Relaxed structures: P63/mmc Ti(0001) on P21 HfZrO4(001) [ferroelectric hafnia (100)]

10 cells of Ti(0001) on 3 of HfZrO4(001), with [1-100] along [010]; the film is strained by +3.2% and −0.3% in the plane and −1.0% along its normal. The learned potential PET-MAD placed the film on the substrate, for up to three pairs of terminations. DFT then relaxed up to 6 Å on each side of the interface, with the rest of the substrate held and the rest of the film rigid, and the same atoms of each slab alone.

The interface (Hf24O96Ti50Zr24), relaxed in r2SCAN+rVV10:
194
Lattice="0 5.0603 0 -15.1181 0 0 0 0 44.8" pbc="T T F"
O -15.111 1.216 6.88
O -10.071 1.216 6.88
O -5.032 1.216 6.88
O -12.633 3.902 7.07
O -7.593 3.902 7.07
O -2.554 3.902 7.07
Hf -13.911 2.496 7.809
Hf -8.872 2.496 7.809
Hf -3.832 2.496 7.809
Hf -11.309 0.032 7.992
Hf -6.269 0.032 7.992
Hf -1.23 0.032 7.992
O -12.409 1.572 8.676
O -7.369 1.572 8.676
O -2.33 1.572 8.676
O -15.017 3.769 8.917
O -9.978 3.769 8.917
O -4.938 3.769 8.917
O -15.022 1.246 9.463
O -9.982 1.246 9.463
O -4.943 1.246 9.463
O -12.342 4.206 9.805
O -7.303 4.206 9.805
O -2.263 4.206 9.805
Zr -11.287 2.51 10.42
Zr -6.247 2.51 10.42
Zr -1.208 2.51 10.42
Zr -13.929 0.005 10.711
Zr -8.889 0.005 10.711
Zr -3.85 0.005 10.711
O -12.946 1.769 11.301
O -7.906 1.769 11.301
O -2.867 1.769 11.301
O -10.257 3.786 11.735
O -5.218 3.786 11.735
O -0.178 3.786 11.735
O -10.275 1.26 12.039
O -5.236 1.26 12.039
O -0.196 1.26 12.039
O -12.946 4.335 12.517
O -7.907 4.335 12.517
O -2.868 4.335 12.517
Hf -13.955 2.516 13.04
Hf -8.916 2.516 13.04
Hf -3.877 2.516 13.04
Hf -11.248 5.046 13.375
Hf -6.209 5.046 13.375
Hf -1.169 5.046 13.375
O -12.257 1.805 13.897
O -7.218 1.805 13.897
O -2.179 1.805 13.897
O -14.917 3.782 14.422
O -9.878 3.782 14.422
O -4.838 3.782 14.422
O -14.926 1.254 14.592
O -9.887 1.254 14.592
O -4.847 1.254 14.592
O -12.224 4.362 15.135
O -7.185 4.362 15.135
O -2.145 4.362 15.135
Zr -11.259 2.51 15.665
Zr -6.22 2.51 15.665
Zr -1.181 2.51 15.665
Zr -13.943 5.04 15.996
Zr -8.904 5.04 15.996
Zr -3.864 5.04 15.996
O -12.979 1.832 16.526
O -7.939 1.832 16.526
O -2.9 1.832 16.526
O -10.276 3.784 17.069
O -5.237 3.784 17.069
O -0.197 3.784 17.069
O -10.285 1.252 17.239
O -5.246 1.252 17.239
O -0.206 1.252 17.239
O -12.945 4.335 17.764
O -7.906 4.335 17.764
O -2.866 4.335 17.764
Hf -13.954 2.516 18.286
Hf -8.915 2.516 18.286
Hf -3.876 2.516 18.286
Hf -11.247 5.046 18.622
Hf -6.208 5.046 18.622
Hf -1.168 5.046 18.622
O -12.256 1.805 19.144
O -7.217 1.805 19.144
O -2.177 1.805 19.144
O -14.916 3.782 19.669
O -9.877 3.782 19.669
O -4.837 3.782 19.669
O -14.925 1.254 19.839
O -9.886 1.254 19.839
O -4.846 1.254 19.839
O -12.223 4.362 20.382
O -7.183 4.362 20.382
O -2.144 4.362 20.382
Zr -11.258 2.51 20.912
Zr -6.219 2.51 20.912
Zr -1.18 2.51 20.912
Zr -13.942 5.04 21.242
Zr -8.902 5.04 21.242
Zr -3.863 5.04 21.242
O -12.977 1.832 21.773
O -7.938 1.832 21.773
O -2.899 1.832 21.773
O -0.163 3.746 22.32
O -10.266 3.776 22.294
O -5.237 3.816 22.284
O -0.213 1.232 22.51
O -10.331 1.253 22.476
O -5.221 1.313 22.522
O -2.797 4.269 22.876
O -12.93 4.281 22.986
O -7.922 4.387 23.029
Hf -8.91 2.499 23.506
Hf -13.937 2.506 23.56
Hf -3.835 2.589 23.587
Hf -6.25 0.132 23.871
Hf -11.22 4.976 23.864
Hf -1.14 4.952 23.854
O -7.264 1.936 24.486
O -2.418 1.325 24.617
O -12.445 1.514 24.648
O -4.917 3.918 24.794
O -9.844 3.733 24.86
O -9.877 1.179 25.028
O -15.002 1.295 25.04
O -14.929 3.785 24.978
O -4.892 1.42 25.173
O -2.404 3.781 25.221
O -12.201 4.074 25.491
O -7.114 4.599 25.689
Zr -3.596 0.075 26.144
Zr -13.684 0.186 26.187
Zr -1.232 2.448 26.21
Zr -11.03 2.471 26.211
Zr -6.219 2.796 26.176
Zr -8.928 4.952 26.45
O -2.956 1.663 27.436
O -12.3 1.403 27.553
O -10.547 4.029 27.605
O -4.722 3.98 27.554
O -5.93 1.537 27.822
O -13.545 3.997 27.832
Ti -1.468 0.671 28.725
Ti -10.623 0.609 28.841
Ti -9.051 3.088 28.801
Ti -2.983 3.209 28.768
Ti -7.399 0.737 28.905
Ti -4.428 0.678 28.854
Ti -15.043 3.25 28.889
Ti -12.068 3.153 28.904
Ti -13.591 0.68 29.014
Ti -5.954 3.241 29.06
Ti -10.515 2.412 31.106
Ti -7.594 2.435 31.143
Ti -4.399 2.437 31.115
Ti -1.474 2.397 31.082
Ti -8.989 4.942 31.112
Ti -2.94 4.917 31.067
Ti -12.023 4.97 31.138
Ti -0.058 4.962 31.118
Ti -5.985 0.056 31.154
Ti -13.596 2.523 31.162
Ti -13.54 0.687 33.406
Ti -10.516 0.687 33.406
Ti -7.493 0.687 33.406
Ti -4.469 0.687 33.406
Ti -1.445 0.687 33.406
Ti -15.052 3.217 33.406
Ti -12.028 3.217 33.406
Ti -9.004 3.217 33.406
Ti -5.981 3.217 33.406
Ti -2.957 3.217 33.406
Ti -13.539 2.443 35.742
Ti -10.516 2.443 35.742
Ti -7.492 2.443 35.742
Ti -4.469 2.443 35.742
Ti -1.445 2.443 35.742
Ti -15.051 4.973 35.742
Ti -12.028 4.973 35.742
Ti -9.004 4.973 35.742
Ti -5.98 4.973 35.742
Ti -2.957 4.973 35.742
Ti -13.552 0.705 37.891
Ti -10.528 0.705 37.891
Ti -7.504 0.705 37.891
Ti -4.481 0.705 37.891
Ti -1.457 0.705 37.891
Ti -15.063 3.235 37.891
Ti -12.04 3.235 37.891
Ti -9.016 3.235 37.891
Ti -5.992 3.235 37.891
Ti -2.969 3.235 37.891

The strained slab of P63/mmc Ti(0001) alone (Ti50), relaxed in r2SCAN+rVV10:
50
Lattice="0 5.0603 0 -15.1181 0 0 0 0 22.4" pbc="T T F"
Ti -13.398 0.696 6.745
Ti -10.374 0.701 6.744
Ti -7.349 0.702 6.739
Ti -4.327 0.698 6.741
Ti -1.303 0.7 6.743
Ti -14.911 3.231 6.741
Ti -11.884 3.23 6.738
Ti -8.863 3.228 6.747
Ti -5.838 3.227 6.745
Ti -2.812 3.228 6.743
Ti -13.396 2.45 8.866
Ti -10.379 2.449 8.872
Ti -7.35 2.446 8.871
Ti -4.325 2.447 8.87
Ti -1.301 2.448 8.871
Ti -14.911 4.977 8.871
Ti -11.884 4.975 8.87
Ti -8.859 4.981 8.868
Ti -5.84 4.979 8.868
Ti -2.816 4.978 8.869
Ti -13.39 0.68 11.202
Ti -10.367 0.68 11.202
Ti -7.343 0.68 11.202
Ti -4.32 0.68 11.202
Ti -1.296 0.68 11.202
Ti -14.902 3.211 11.202
Ti -11.879 3.211 11.202
Ti -8.855 3.211 11.202
Ti -5.832 3.211 11.202
Ti -2.808 3.211 11.202
Ti -13.39 2.436 13.537
Ti -10.366 2.436 13.537
Ti -7.343 2.436 13.537
Ti -4.319 2.436 13.537
Ti -1.296 2.436 13.537
Ti -14.902 4.966 13.537
Ti -11.878 4.966 13.537
Ti -8.855 4.966 13.537
Ti -5.831 4.966 13.537
Ti -2.807 4.966 13.537
Ti -13.402 0.698 15.687
Ti -10.379 0.698 15.687
Ti -7.355 0.698 15.687
Ti -4.331 0.698 15.687
Ti -1.308 0.698 15.687
Ti -14.914 3.228 15.687
Ti -11.89 3.228 15.687
Ti -8.867 3.228 15.687
Ti -5.843 3.228 15.687
Ti -2.82 3.228 15.687

The interface (Hf24O96Ti50Zr24), relaxed in r2SCAN+rVV10:
194
Lattice="0 5.0603 0 -15.1181 0 0 0 0 44.8" pbc="T T F"
O -10.112 1.251 6.892
O -5.072 1.251 6.892
O -0.033 1.251 6.892
O -12.567 3.938 7.067
O -7.528 3.938 7.067
O -2.488 3.938 7.067
Zr -11.299 2.526 7.85
Zr -6.26 2.526 7.85
Zr -1.22 2.526 7.85
Zr -13.898 0.051 8
Zr -8.858 0.051 8
Zr -3.819 0.051 8
O -12.832 1.614 8.703
O -7.792 1.614 8.703
O -2.753 1.614 8.703
O -10.16 3.786 8.973
O -5.121 3.786 8.973
O -0.081 3.786 8.973
O -10.202 1.265 9.496
O -5.163 1.265 9.496
O -0.124 1.265 9.496
O -12.806 4.186 9.821
O -7.767 4.186 9.821
O -2.727 4.186 9.821
Hf -13.917 2.529 10.428
Hf -8.878 2.529 10.428
Hf -3.839 2.529 10.428
Hf -11.258 0.02 10.745
Hf -6.219 0.02 10.745
Hf -1.18 0.02 10.745
O -12.291 1.747 11.321
O -7.251 1.747 11.321
O -2.212 1.747 11.321
O -14.929 3.791 11.73
O -9.89 3.791 11.73
O -4.85 3.791 11.73
O -14.936 1.266 12.047
O -9.897 1.266 12.047
O -4.858 1.266 12.047
O -12.224 4.362 12.534
O -7.185 4.362 12.534
O -2.145 4.362 12.534
Zr -11.259 2.51 13.064
Zr -6.22 2.51 13.064
Zr -1.181 2.51 13.064
Zr -13.943 5.04 13.394
Zr -8.904 5.04 13.394
Zr -3.864 5.04 13.394
O -12.979 1.832 13.925
O -7.939 1.832 13.925
O -2.9 1.832 13.925
O -10.276 3.784 14.468
O -5.237 3.784 14.468
O -0.197 3.784 14.468
O -10.285 1.252 14.637
O -5.246 1.252 14.637
O -0.206 1.252 14.637
O -12.945 4.335 15.163
O -7.906 4.335 15.163
O -2.866 4.335 15.163
Hf -13.954 2.516 15.685
Hf -8.915 2.516 15.685
Hf -3.876 2.516 15.685
Hf -11.247 5.046 16.02
Hf -6.208 5.046 16.02
Hf -1.168 5.046 16.02
O -12.256 1.805 16.542
O -7.217 1.805 16.542
O -2.177 1.805 16.542
O -14.916 3.782 17.068
O -9.877 3.782 17.068
O -4.837 3.782 17.068
O -14.925 1.254 17.237
O -9.886 1.254 17.237
O -4.846 1.254 17.237
O -12.223 4.362 17.78
O -7.183 4.362 17.78
O -2.144 4.362 17.78
Zr -11.258 2.51 18.311
Zr -6.219 2.51 18.311
Zr -1.18 2.51 18.311
Zr -13.942 5.04 18.641
Zr -8.902 5.04 18.641
Zr -3.863 5.04 18.641
O -12.977 1.832 19.172
O -7.938 1.832 19.172
O -2.899 1.832 19.172
O -10.275 3.784 19.714
O -5.236 3.784 19.714
O -0.196 3.784 19.714
O -10.284 1.252 19.884
O -5.245 1.252 19.884
O -0.205 1.252 19.884
O -12.944 4.335 20.41
O -7.905 4.335 20.41
O -2.865 4.335 20.41
Hf -13.953 2.516 20.932
Hf -8.914 2.516 20.932
Hf -3.874 2.516 20.932
Hf -11.246 5.046 21.267
Hf -6.207 5.046 21.267
Hf -1.167 5.046 21.267
O -12.255 1.805 21.789
O -7.216 1.805 21.789
O -2.176 1.805 21.789
O -9.908 3.74 22.325
O -14.92 3.764 22.298
O -4.825 3.817 22.294
O -14.869 1.243 22.475
O -9.881 1.235 22.517
O -4.863 1.315 22.517
O -7.246 4.288 22.894
O -12.232 4.301 22.989
O -2.105 4.408 23.046
Zr -1.168 2.483 23.524
Zr -11.287 2.507 23.592
Zr -6.243 2.595 23.618
Zr -3.801 0.137 23.876
Zr -13.973 4.943 23.883
Zr -8.927 4.944 23.867
O -2.824 1.976 24.516
O -7.646 1.276 24.694
O -12.745 1.436 24.718
O -5.125 3.925 24.829
O -0.198 3.69 24.918
O -10.213 3.778 25.039
O -0.199 1.142 25.061
O -10.188 1.3 25.064
O -5.169 1.419 25.222
O -7.612 3.711 25.218
O -12.9 3.951 25.449
O -2.894 4.596 25.685
Hf -6.457 0.042 26.149
Hf -11.494 0.15 26.169
Hf -14.139 2.415 26.227
Hf -8.805 2.407 26.21
Hf -3.834 2.812 26.189
Hf -1.107 4.912 26.49
O -7.075 1.645 27.387
O -12.803 1.381 27.49
O -14.567 4.006 27.549
O -5.288 3.982 27.508
O -4.084 1.554 27.805
O -11.559 4.001 27.804
Ti -8.532 0.661 28.711
Ti -7.037 3.202 28.738
Ti -14.494 0.59 28.825
Ti -0.943 3.049 28.774
Ti -5.57 0.679 28.856
Ti -2.612 0.725 28.885
Ti -13.037 3.147 28.89
Ti -10.065 3.24 28.882
Ti -11.515 0.678 29.002
Ti -4.052 3.244 29.064
Ti -7.062 4.892 31.05
Ti -4.006 0.055 31.141
Ti -14.594 2.401 31.086
Ti -8.516 2.384 31.064
Ti -5.609 2.433 31.095
Ti -2.392 2.422 31.125
Ti -11.514 2.509 31.145
Ti -1.015 4.925 31.088
Ti -13.086 4.959 31.117
Ti -9.943 4.957 31.104
Ti -14.586 0.677 33.387
Ti -11.562 0.677 33.387
Ti -8.538 0.677 33.387
Ti -5.515 0.677 33.387
Ti -2.491 0.677 33.387
Ti -13.074 3.208 33.387
Ti -10.05 3.208 33.387
Ti -7.027 3.208 33.387
Ti -4.003 3.208 33.387
Ti -0.979 3.208 33.387
Ti -14.585 2.433 35.723
Ti -11.561 2.433 35.723
Ti -8.538 2.433 35.723
Ti -5.514 2.433 35.723
Ti -2.491 2.433 35.723
Ti -13.073 4.963 35.723
Ti -10.05 4.963 35.723
Ti -7.026 4.963 35.723
Ti -4.003 4.963 35.723
Ti -0.979 4.963 35.723
Ti -14.597 0.695 37.872
Ti -11.574 0.695 37.872
Ti -8.55 0.695 37.872
Ti -5.526 0.695 37.872
Ti -2.503 0.695 37.872
Ti -13.085 3.225 37.872
Ti -10.062 3.225 37.872
Ti -7.038 3.225 37.872
Ti -4.015 3.225 37.872
Ti -0.991 3.225 37.872
